Relaxed surfaces of Ca2Pd5Ga4 (Fmmm)

Miller indices refer to the conventional cell with roughly a = 5.7 Å, b = 9.7 Å, c = 15.4 Å. A slab's termination, or an adsorbate's site, needn't be the most stable one. Unless it was free, the lattice is the bulk crystal's, which may come from another functional.

A (010) slab with S added as an adsorbate (16 Ca, 32 Ga, 40 Pd and 1 S atoms), relaxed in RPBE with the first 50 atoms held:
89
Lattice="11.557 0 0 0 15.5781 0 0 0 24.7915" pbc="T T F"
Pd 2.889 7.789 6.181
Pd 8.668 7.789 6.181
Ca 0 5.898 6.501
Ca 5.779 5.898 6.501
Ca 0 9.68 6.501
Ca 5.779 9.68 6.501
Ga 2.889 5.787 7.716
Ga 8.668 5.787 7.716
Ga 2.889 9.791 7.716
Ga 8.668 9.791 7.716
Ga 0 1.971 7.941
Ga 5.779 1.971 7.941
Ga 0 13.607 7.941
Ga 5.779 13.607 7.941
Pd 1.426 7.789 8.642
Pd 4.352 7.789 8.642
Pd 7.205 7.789 8.642
Pd 10.131 7.789 8.642
Pd 1.448 3.918 8.666
Pd 4.331 3.918 8.666
Pd 7.226 3.918 8.666
Pd 10.109 3.918 8.666
Pd 1.448 11.66 8.666
Pd 4.331 11.66 8.666
Pd 7.226 11.66 8.666
Pd 10.109 11.66 8.666
Pd 1.389 0 8.769
Pd 4.39 0 8.769
Pd 7.167 0 8.769
Pd 10.168 0 8.769
Ga 2.889 2.011 9.588
Ga 8.668 2.011 9.588
Ga 0 5.778 9.588
Ga 5.779 5.778 9.588
Ga 0 9.8 9.588
Ga 5.779 9.8 9.588
Ga 2.889 13.567 9.588
Ga 8.668 13.567 9.588
Pd 2.889 0 11.146
Pd 8.668 0 11.146
Ca 0 1.968 11.146
Ca 5.779 1.968 11.146
Ca 2.889 5.821 11.146
Ca 8.668 5.821 11.146
Pd 0 7.789 11.146
Pd 5.779 7.789 11.146
Ca 2.889 9.757 11.146
Ca 8.668 9.757 11.146
Ca 0 13.61 11.146
Ca 5.779 13.61 11.146
Ga 2.772 2.037 12.648
Ga 8.571 2.056 12.646
Ga 2.976 13.539 12.675
Ga 8.83 13.572 12.719
Ga 5.649 5.805 12.843
Ga 11.445 5.777 12.833
Ga 0.109 9.821 12.833
Ga 5.916 9.763 12.816
Pd 1.505 7.622 13.528
Pd 10.055 7.974 13.534
Pd 4.252 11.541 13.548
Pd 7.169 11.847 13.485
Pd 4.35 0.164 13.615
Pd 10.129 0.161 13.601
Pd 4.385 3.737 13.587
Pd 10.175 3.727 13.64
Pd 7.3 4.034 13.622
Pd 7.29 7.598 13.561
Pd 4.264 7.987 13.56
Pd 7.261 15.398 13.633
Pd 1.515 4 13.66
Pd 10.04 11.585 13.707
Pd 1.368 11.876 13.68
Pd 1.495 15.39 13.668
Ga 3.133 5.835 14.337
Ga 8.934 5.829 14.346
Ga 2.621 9.766 14.349
Ga 8.405 9.757 14.336
Ga 6.008 2.015 14.443
Ga 5.565 13.599 14.371
Ga 0.208 1.982 14.519
Ga 11.32 13.609 14.627
Ca 3.078 1.889 15.739
Ca 8.813 1.75 15.759
Ca 8.216 13.404 15.911
Ca 2.858 13.575 15.884
Pd 0.078 0.042 16.104
Pd 5.871 0.173 16.088
S 5.507 13.443 16.854

A (010) slab with C added as an adsorbate (1 C, 16 Ca, 32 Ga and 40 Pd atoms), relaxed in RPBE with the first 50 atoms held:
89
Lattice="11.557 0 0 0 15.5781 0 0 0 24.7915" pbc="T T F"
Pd 2.889 7.789 6.181
Pd 8.668 7.789 6.181
Ca 0 5.898 6.501
Ca 5.779 5.898 6.501
Ca 0 9.68 6.501
Ca 5.779 9.68 6.501
Ga 2.889 5.787 7.716
Ga 8.668 5.787 7.716
Ga 2.889 9.791 7.716
Ga 8.668 9.791 7.716
Ga 0 1.971 7.941
Ga 5.779 1.971 7.941
Ga 0 13.607 7.941
Ga 5.779 13.607 7.941
Pd 1.426 7.789 8.642
Pd 4.352 7.789 8.642
Pd 7.205 7.789 8.642
Pd 10.131 7.789 8.642
Pd 1.448 3.918 8.666
Pd 4.331 3.918 8.666
Pd 7.226 3.918 8.666
Pd 10.109 3.918 8.666
Pd 1.448 11.66 8.666
Pd 4.331 11.66 8.666
Pd 7.226 11.66 8.666
Pd 10.109 11.66 8.666
Pd 1.389 0 8.769
Pd 4.39 0 8.769
Pd 7.167 0 8.769
Pd 10.168 0 8.769
Ga 2.889 2.011 9.588
Ga 8.668 2.011 9.588
Ga 0 5.778 9.588
Ga 5.779 5.778 9.588
Ga 0 9.8 9.588
Ga 5.779 9.8 9.588
Ga 2.889 13.567 9.588
Ga 8.668 13.567 9.588
Pd 2.889 0 11.146
Pd 8.668 0 11.146
Ca 0 1.968 11.146
Ca 5.779 1.968 11.146
Ca 2.889 5.821 11.146
Ca 8.668 5.821 11.146
Pd 0 7.789 11.146
Pd 5.779 7.789 11.146
Ca 2.889 9.757 11.146
Ca 8.668 9.757 11.146
Ca 0 13.61 11.146
Ca 5.779 13.61 11.146
Ga 2.785 2.018 12.713
Ga 8.557 2.047 12.654
Ga 3.006 13.52 12.656
Ga 8.788 13.526 12.66
Ga 5.637 5.785 12.834
Ga 11.456 5.782 12.837
Ga 0.108 9.798 12.812
Ga 5.924 9.806 12.839
Pd 1.512 7.616 13.534
Pd 7.292 7.583 13.541
Pd 10.044 7.991 13.538
Pd 4.307 0.131 13.618
Pd 10.076 0.199 13.6
Pd 10.214 3.701 13.609
Pd 7.329 4.053 13.617
Pd 4.276 7.994 13.55
Pd 4.238 11.532 13.628
Pd 10.019 11.551 13.646
Pd 1.356 11.854 13.583
Pd 7.199 15.33 13.594
Pd 1.418 15.356 13.57
Pd 4.409 3.708 13.652
Pd 1.536 4.005 13.655
Pd 7.128 11.918 13.693
Ga 3.154 5.83 14.326
Ga 8.973 5.828 14.343
Ga 8.37 9.762 14.333
Ga 6.06 2.011 14.447
Ga 2.608 9.76 14.356
Ga 0.285 1.959 14.527
Ga 11.308 13.587 14.478
Ga 5.481 13.531 14.704
Ca 8.969 2.034 15.813
Ca 8.553 13.802 15.798
C 4.459 14.926 15.753
Ca 3.138 1.504 15.907
Ca 2.566 13.465 15.872
Pd 11.49 15.549 16.055
Pd 6.198 0.263 16.203

A (010) slab with C added as an adsorbate (1 C, 16 Ca, 32 Ga and 40 Pd atoms), relaxed in RPBE with the first 50 atoms held:
89
Lattice="11.557 0 0 0 15.5781 0 0 0 24.7915" pbc="T T F"
Pd 2.889 7.789 6.181
Pd 8.668 7.789 6.181
Ca 0 5.898 6.501
Ca 5.779 5.898 6.501
Ca 0 9.68 6.501
Ca 5.779 9.68 6.501
Ga 2.889 5.787 7.716
Ga 8.668 5.787 7.716
Ga 2.889 9.791 7.716
Ga 8.668 9.791 7.716
Ga 0 1.971 7.941
Ga 5.779 1.971 7.941
Ga 0 13.607 7.941
Ga 5.779 13.607 7.941
Pd 1.426 7.789 8.642
Pd 4.352 7.789 8.642
Pd 7.205 7.789 8.642
Pd 10.131 7.789 8.642
Pd 1.448 3.918 8.666
Pd 4.331 3.918 8.666
Pd 7.226 3.918 8.666
Pd 10.109 3.918 8.666
Pd 1.448 11.66 8.666
Pd 4.331 11.66 8.666
Pd 7.226 11.66 8.666
Pd 10.109 11.66 8.666
Pd 1.389 0 8.769
Pd 4.39 0 8.769
Pd 7.167 0 8.769
Pd 10.168 0 8.769
Ga 2.889 2.011 9.588
Ga 8.668 2.011 9.588
Ga 0 5.778 9.588
Ga 5.779 5.778 9.588
Ga 0 9.8 9.588
Ga 5.779 9.8 9.588
Ga 2.889 13.567 9.588
Ga 8.668 13.567 9.588
Pd 2.889 0 11.146
Pd 8.668 0 11.146
Ca 0 1.968 11.146
Ca 5.779 1.968 11.146
Ca 2.889 5.821 11.146
Ca 8.668 5.821 11.146
Pd 0 7.789 11.146
Pd 5.779 7.789 11.146
Ca 2.889 9.757 11.146
Ca 8.668 9.757 11.146
Ca 0 13.61 11.146
Ca 5.779 13.61 11.146
Ga 2.889 2.088 12.621
Ga 8.668 2.052 12.616
Ga 2.889 13.491 12.621
Ga 8.668 13.526 12.616
Ga 0.018 5.767 12.831
Ga 5.76 5.767 12.831
Ga 0.018 9.811 12.831
Ga 5.76 9.811 12.831
Pd 1.454 7.789 13.466
Pd 4.325 7.789 13.466
Pd 7.287 7.789 13.516
Pd 10.049 7.789 13.516
Pd 1.482 0 13.623
Pd 4.297 0 13.623
Pd 7.237 0 13.599
Pd 10.099 0 13.599
Pd 7.222 3.853 13.636
Pd 10.114 3.853 13.636
Pd 7.222 11.725 13.636
Pd 10.114 11.725 13.636
Pd 1.478 3.909 13.744
Pd 4.301 3.909 13.744
Pd 1.478 11.669 13.744
Pd 4.301 11.669 13.744
Ga 8.668 5.81 14.354
Ga 8.668 9.768 14.354
Ga 0.015 1.992 14.533
Ga 5.764 1.992 14.533
Ga 0.015 13.586 14.533
Ga 5.764 13.586 14.533
Ga 2.889 5.825 14.781
Ga 2.889 9.753 14.781
C 2.889 7.789 15.018
Ca 8.668 1.876 15.728
Ca 8.668 13.702 15.728
Ca 2.889 1.897 15.767
Ca 2.889 13.681 15.767
Pd 5.789 0 16.069
Pd 11.546 0 16.069

A (010) slab with CH3 added as an adsorbate (1 C, 16 Ca, 32 Ga, 3 H and 40 Pd atoms), relaxed in RPBE with the first 50 atoms held:
92
Lattice="11.557 0 0 0 15.5781 0 0 0 24.7915" pbc="T T F"
Pd 2.889 7.789 6.181
Pd 8.668 7.789 6.181
Ca 0 5.898 6.501
Ca 5.779 5.898 6.501
Ca 0 9.68 6.501
Ca 5.779 9.68 6.501
Ga 2.889 5.787 7.716
Ga 8.668 5.787 7.716
Ga 2.889 9.791 7.716
Ga 8.668 9.791 7.716
Ga 0 1.971 7.941
Ga 5.779 1.971 7.941
Ga 0 13.607 7.941
Ga 5.779 13.607 7.941
Pd 1.426 7.789 8.642
Pd 4.352 7.789 8.642
Pd 7.205 7.789 8.642
Pd 10.131 7.789 8.642
Pd 1.448 3.918 8.666
Pd 4.331 3.918 8.666
Pd 7.226 3.918 8.666
Pd 10.109 3.918 8.666
Pd 1.448 11.66 8.666
Pd 4.331 11.66 8.666
Pd 7.226 11.66 8.666
Pd 10.109 11.66 8.666
Pd 1.389 0 8.769
Pd 4.39 0 8.769
Pd 7.167 0 8.769
Pd 10.168 0 8.769
Ga 2.889 2.011 9.588
Ga 8.668 2.011 9.588
Ga 0 5.778 9.588
Ga 5.779 5.778 9.588
Ga 0 9.8 9.588
Ga 5.779 9.8 9.588
Ga 2.889 13.567 9.588
Ga 8.668 13.567 9.588
Pd 2.889 0 11.146
Pd 8.668 0 11.146
Ca 0 1.968 11.146
Ca 5.779 1.968 11.146
Ca 2.889 5.821 11.146
Ca 8.668 5.821 11.146
Pd 0 7.789 11.146
Pd 5.779 7.789 11.146
Ca 2.889 9.757 11.146
Ca 8.668 9.757 11.146
Ca 0 13.61 11.146
Ca 5.779 13.61 11.146
Ga 8.769 2.041 12.646
Ga 3 2.06 12.649
Ga 8.593 13.526 12.637
Ga 2.798 13.527 12.66
Ga 0.123 5.783 12.849
Ga 5.901 5.789 12.844
Ga 5.688 9.806 12.828
Ga 11.477 9.807 12.825
Pd 4.296 7.638 13.545
Pd 10.08 7.645 13.547
Pd 1.534 7.958 13.531
Pd 7.314 7.96 13.527
Pd 4.391 15.428 13.488
Pd 1.518 0.146 13.643
Pd 7.211 3.764 13.627
Pd 4.418 11.857 13.648
Pd 10.205 11.857 13.632
Pd 10.128 15.435 13.589
Pd 7.275 0.123 13.685
Pd 1.427 3.751 13.657
Pd 4.308 3.98 13.69
Pd 10.089 3.96 13.671
Pd 1.529 11.59 13.686
Pd 7.311 11.589 13.667
Ga 2.7 5.832 14.346
Ga 8.496 5.833 14.338
Ga 3.146 9.765 14.348
Ga 8.928 9.766 14.345
Ga 5.662 1.979 14.474
Ga 6.01 13.611 14.52
Ga 11.448 1.979 14.553
Ga 0.239 13.611 14.551
Ca 2.873 1.819 15.786
Ca 8.595 1.886 15.754
Ca 3.138 13.734 15.802
Ca 8.883 13.672 15.755
Pd 5.576 0.015 16.07
Pd 11.484 0.004 16.088
H 3.097 0.016 17.742
C 4.209 15.461 17.799
H 4.331 14.498 18.334
H 4.533 0.647 18.523

A (010) slab with CH3 added as an adsorbate (1 C, 16 Ca, 32 Ga, 3 H and 40 Pd atoms), relaxed in RPBE with the first 50 atoms held:
92
Lattice="11.557 0 0 0 15.5781 0 0 0 24.7915" pbc="T T F"
Pd 2.889 7.789 6.181
Pd 8.668 7.789 6.181
Ca 0 5.898 6.501
Ca 5.779 5.898 6.501
Ca 0 9.68 6.501
Ca 5.779 9.68 6.501
Ga 2.889 5.787 7.716
Ga 8.668 5.787 7.716
Ga 2.889 9.791 7.716
Ga 8.668 9.791 7.716
Ga 0 1.971 7.941
Ga 5.779 1.971 7.941
Ga 0 13.607 7.941
Ga 5.779 13.607 7.941
Pd 1.426 7.789 8.642
Pd 4.352 7.789 8.642
Pd 7.205 7.789 8.642
Pd 10.131 7.789 8.642
Pd 1.448 3.918 8.666
Pd 4.331 3.918 8.666
Pd 7.226 3.918 8.666
Pd 10.109 3.918 8.666
Pd 1.448 11.66 8.666
Pd 4.331 11.66 8.666
Pd 7.226 11.66 8.666
Pd 10.109 11.66 8.666
Pd 1.389 0 8.769
Pd 4.39 0 8.769
Pd 7.167 0 8.769
Pd 10.168 0 8.769
Ga 2.889 2.011 9.588
Ga 8.668 2.011 9.588
Ga 0 5.778 9.588
Ga 5.779 5.778 9.588
Ga 0 9.8 9.588
Ga 5.779 9.8 9.588
Ga 2.889 13.567 9.588
Ga 8.668 13.567 9.588
Pd 2.889 0 11.146
Pd 8.668 0 11.146
Ca 0 1.968 11.146
Ca 5.779 1.968 11.146
Ca 2.889 5.821 11.146
Ca 8.668 5.821 11.146
Pd 0 7.789 11.146
Pd 5.779 7.789 11.146
Ca 2.889 9.757 11.146
Ca 8.668 9.757 11.146
Ca 0 13.61 11.146
Ca 5.779 13.61 11.146
Ga 2.896 2.056 12.625
Ga 8.661 2.056 12.625
Ga 2.872 13.525 12.631
Ga 8.685 13.525 12.631
Ga 5.779 5.769 12.811
Ga 0 9.812 12.803
Ga 0 5.774 12.854
Ga 5.779 9.794 12.871
Pd 1.502 7.81 13.528
Pd 4.272 7.763 13.529
Pd 7.285 7.763 13.529
Pd 10.055 7.81 13.528
Pd 1.438 0.02 13.592
Pd 10.119 0.02 13.592
Pd 4.288 15.562 13.633
Pd 7.269 15.562 13.633
Pd 1.439 3.83 13.687
Pd 10.118 3.83 13.687
Pd 4.329 3.866 13.661
Pd 7.228 3.866 13.661
Pd 1.454 11.702 13.669
Pd 4.34 11.749 13.676
Pd 7.217 11.749 13.676
Pd 10.103 11.702 13.669
Ga 2.858 5.813 14.36
Ga 8.699 5.813 14.36
Ga 2.928 9.759 14.358
Ga 8.629 9.759 14.358
Ga 5.779 1.976 14.527
Ga 0 13.599 14.484
Ga 0 1.951 14.586
Ga 5.779 13.615 14.599
Ca 2.902 1.889 15.746
Ca 8.655 1.889 15.746
Ca 2.839 13.716 15.755
Ca 8.718 13.716 15.755
Pd 5.779 0.035 16.102
Pd 0 15.501 16.145
C 0 15.295 18.273
H 0 14.238 18.584
H 0.886 0.197 18.718
H 10.671 0.197 18.718

A (010) slab with H added as an adsorbate (16 Ca, 32 Ga, 1 H and 40 Pd atoms), relaxed in RPBE with the first 50 atoms held:
89
Lattice="11.557 0 0 0 15.5781 0 0 0 24.7915" pbc="T T F"
Pd 2.889 7.789 6.181
Pd 8.668 7.789 6.181
Ca 0 5.898 6.501
Ca 5.779 5.898 6.501
Ca 0 9.68 6.501
Ca 5.779 9.68 6.501
Ga 2.889 5.787 7.716
Ga 8.668 5.787 7.716
Ga 2.889 9.791 7.716
Ga 8.668 9.791 7.716
Ga 0 1.971 7.941
Ga 5.779 1.971 7.941
Ga 0 13.607 7.941
Ga 5.779 13.607 7.941
Pd 1.426 7.789 8.642
Pd 4.352 7.789 8.642
Pd 7.205 7.789 8.642
Pd 10.131 7.789 8.642
Pd 1.448 3.918 8.666
Pd 4.331 3.918 8.666
Pd 7.226 3.918 8.666
Pd 10.109 3.918 8.666
Pd 1.448 11.66 8.666
Pd 4.331 11.66 8.666
Pd 7.226 11.66 8.666
Pd 10.109 11.66 8.666
Pd 1.389 0 8.769
Pd 4.39 0 8.769
Pd 7.167 0 8.769
Pd 10.168 0 8.769
Ga 2.889 2.011 9.588
Ga 8.668 2.011 9.588
Ga 0 5.778 9.588
Ga 5.779 5.778 9.588
Ga 0 9.8 9.588
Ga 5.779 9.8 9.588
Ga 2.889 13.567 9.588
Ga 8.668 13.567 9.588
Pd 2.889 0 11.146
Pd 8.668 0 11.146
Ca 0 1.968 11.146
Ca 5.779 1.968 11.146
Ca 2.889 5.821 11.146
Ca 8.668 5.821 11.146
Pd 0 7.789 11.146
Pd 5.779 7.789 11.146
Ca 2.889 9.757 11.146
Ca 8.668 9.757 11.146
Ca 0 13.61 11.146
Ca 5.779 13.61 11.146
Ga 2.955 2.053 12.634
Ga 2.782 13.542 12.648
Ga 8.758 2.055 12.658
Ga 8.555 13.525 12.662
Ga 0.078 5.77 12.827
Ga 5.865 5.777 12.834
Ga 5.654 9.788 12.842
Ga 11.429 9.798 12.854
Pd 7.154 0.157 13.469
Pd 4.236 7.625 13.526
Pd 10.02 7.622 13.529
Pd 1.471 7.93 13.549
Pd 7.26 7.941 13.546
Pd 1.423 0.146 13.592
Pd 1.35 3.722 13.636
Pd 7.138 3.724 13.645
Pd 4.335 11.808 13.617
Pd 10.033 15.44 13.65
Pd 4.244 3.988 13.657
Pd 10.026 3.99 13.686
Pd 1.458 11.626 13.671
Pd 7.245 11.594 13.679
Pd 10.123 11.829 13.666
Pd 4.273 15.461 13.697
Ga 2.63 5.811 14.341
Ga 8.41 5.813 14.349
Ga 3.045 9.747 14.337
Ga 8.853 9.748 14.349
Ga 5.547 1.978 14.526
Ga 5.887 13.586 14.46
Ga 11.313 1.975 14.562
Ga 0.094 13.601 14.566
Ca 8.41 1.841 15.809
Ca 2.682 1.908 15.756
Ca 2.957 13.686 15.758
Ca 8.658 13.785 15.824
Pd 5.976 15.546 16.045
Pd 0.079 0.002 16.091
H 7.281 15.519 17.168

A (010) slab with H added as an adsorbate (16 Ca, 32 Ga, 1 H and 40 Pd atoms), relaxed in RPBE with the first 50 atoms held:
89
Lattice="11.557 0 0 0 15.5781 0 0 0 24.7915" pbc="T T F"
Pd 2.889 7.789 6.181
Pd 8.668 7.789 6.181
Ca 0 5.898 6.501
Ca 5.779 5.898 6.501
Ca 0 9.68 6.501
Ca 5.779 9.68 6.501
Ga 2.889 5.787 7.716
Ga 8.668 5.787 7.716
Ga 2.889 9.791 7.716
Ga 8.668 9.791 7.716
Ga 0 1.971 7.941
Ga 5.779 1.971 7.941
Ga 0 13.607 7.941
Ga 5.779 13.607 7.941
Pd 1.426 7.789 8.642
Pd 4.352 7.789 8.642
Pd 7.205 7.789 8.642
Pd 10.131 7.789 8.642
Pd 1.448 3.918 8.666
Pd 4.331 3.918 8.666
Pd 7.226 3.918 8.666
Pd 10.109 3.918 8.666
Pd 1.448 11.66 8.666
Pd 4.331 11.66 8.666
Pd 7.226 11.66 8.666
Pd 10.109 11.66 8.666
Pd 1.389 0 8.769
Pd 4.39 0 8.769
Pd 7.167 0 8.769
Pd 10.168 0 8.769
Ga 2.889 2.011 9.588
Ga 8.668 2.011 9.588
Ga 0 5.778 9.588
Ga 5.779 5.778 9.588
Ga 0 9.8 9.588
Ga 5.779 9.8 9.588
Ga 2.889 13.567 9.588
Ga 8.668 13.567 9.588
Pd 2.889 0 11.146
Pd 8.668 0 11.146
Ca 0 1.968 11.146
Ca 5.779 1.968 11.146
Ca 2.889 5.821 11.146
Ca 8.668 5.821 11.146
Pd 0 7.789 11.146
Pd 5.779 7.789 11.146
Ca 2.889 9.757 11.146
Ca 8.668 9.757 11.146
Ca 0 13.61 11.146
Ca 5.779 13.61 11.146
Ga 2.985 2.064 12.635
Ga 8.571 13.515 12.637
Ga 8.763 2.044 12.662
Ga 2.794 13.535 12.663
Ga 0.102 5.776 12.843
Ga 5.893 5.782 12.833
Ga 5.664 9.797 12.833
Ga 11.456 9.803 12.842
Pd 4.268 7.616 13.54
Pd 10.052 7.63 13.54
Pd 1.505 7.949 13.541
Pd 7.289 7.963 13.54
Pd 7.211 0.133 13.558
Pd 1.483 0.165 13.636
Pd 7.174 3.742 13.644
Pd 4.384 11.837 13.644
Pd 4.348 15.447 13.557
Pd 10.075 15.415 13.636
Pd 1.38 3.726 13.652
Pd 4.272 3.998 13.672
Pd 10.052 3.979 13.683
Pd 1.505 11.6 13.683
Pd 7.285 11.58 13.672
Pd 10.177 11.853 13.652
Ga 2.648 5.821 14.344
Ga 8.448 5.83 14.337
Ga 3.11 9.75 14.337
Ga 8.91 9.758 14.344
Ga 5.59 1.981 14.489
Ga 5.968 13.598 14.489
Ga 11.358 1.972 14.56
Ga 0.199 13.607 14.56
Ca 8.448 1.83 15.791
Ca 2.779 1.909 15.777
Ca 8.779 13.672 15.779
Ca 3.11 13.751 15.79
Pd 0.001 0.001 16.096
Pd 5.778 0 16.057
H 5.773 15.576 17.692

A (001) slab (2 Ca, 4 Ga and 5 Pd atoms), relaxed in RPBE with the first 5 atoms held:
11
Lattice="5.6761 0 0 -2.7348 4.9739 0 0 0 20.9259" pbc="T T F"
Pd 2.838 0 6.386
Pd -1.367 2.487 6.386
Ga 2.811 1.694 8.143
Ga 0.13 3.28 8.143
Ca 0 0 8.187
Pd 1.471 2.487 10.114
Pd 2.838 0 10.24
Pd -1.367 2.487 10.24
Ca 0 0 11.84
Ga 2.803 1.699 12.277
Ga 0.138 3.275 12.277

A (001) slab (2 Ca, 4 Ga and 5 Pd atoms), relaxed in RPBE with the first 6 atoms held:
11
Lattice="5.6761 0 0 -2.7348 4.9739 0 0 0 20.9259" pbc="T T F"
Ga 2.86 1.665 6.177
Ga 0.081 3.309 6.177
Ca 0 0 6.608
Pd 2.838 0 8.271
Pd -1.367 2.487 8.271
Pd 1.471 2.487 8.271
Ga 2.781 1.712 10.288
Ga 0.16 3.262 10.288
Ca 0 0 10.48
Pd 2.838 0 12.043
Pd -1.367 2.487 12.043

A (001) slab with CO added as an adsorbate (1 C, 2 Ca, 4 Ga, 1 O and 5 Pd atoms), relaxed in RPBE with the first 6 atoms held:
13
Lattice="5.6761 0 0 -2.7348 4.9739 0 0 0 20.9259" pbc="T T F"
Ga 2.86 1.665 6.177
Ga 0.081 3.309 6.177
Ca 0 0 6.608
Pd 2.838 0 8.271
Pd -1.367 2.487 8.271
Pd 1.471 2.487 8.271
Ga 2.812 1.721 10.285
Ga 0.132 3.256 10.286
Ca -2.732 4.973 10.428
Pd 2.849 0.005 12.032
Pd -1.362 2.497 12.19
C 4.188 2.467 14.144
O 4.116 2.448 15.295

A (001) slab with CO added as an adsorbate (1 C, 2 Ca, 4 Ga, 1 O and 5 Pd atoms), relaxed in RPBE with the first 6 atoms held:
13
Lattice="5.6761 0 0 -2.7348 4.9739 0 0 0 20.9259" pbc="T T F"
Ga 2.86 1.665 6.177
Ga 0.081 3.309 6.177
Ca 0 0 6.608
Pd 2.838 0 8.271
Pd -1.367 2.487 8.271
Pd 1.471 2.487 8.271
Ca 5.663 0.008 10.329
Ga 2.797 1.702 10.287
Ga 0.133 3.279 10.29
Pd 2.678 0.025 12.148
Pd 4.212 2.614 12.145
C -1.066 3.983 13.661
O -1.366 4.161 14.775
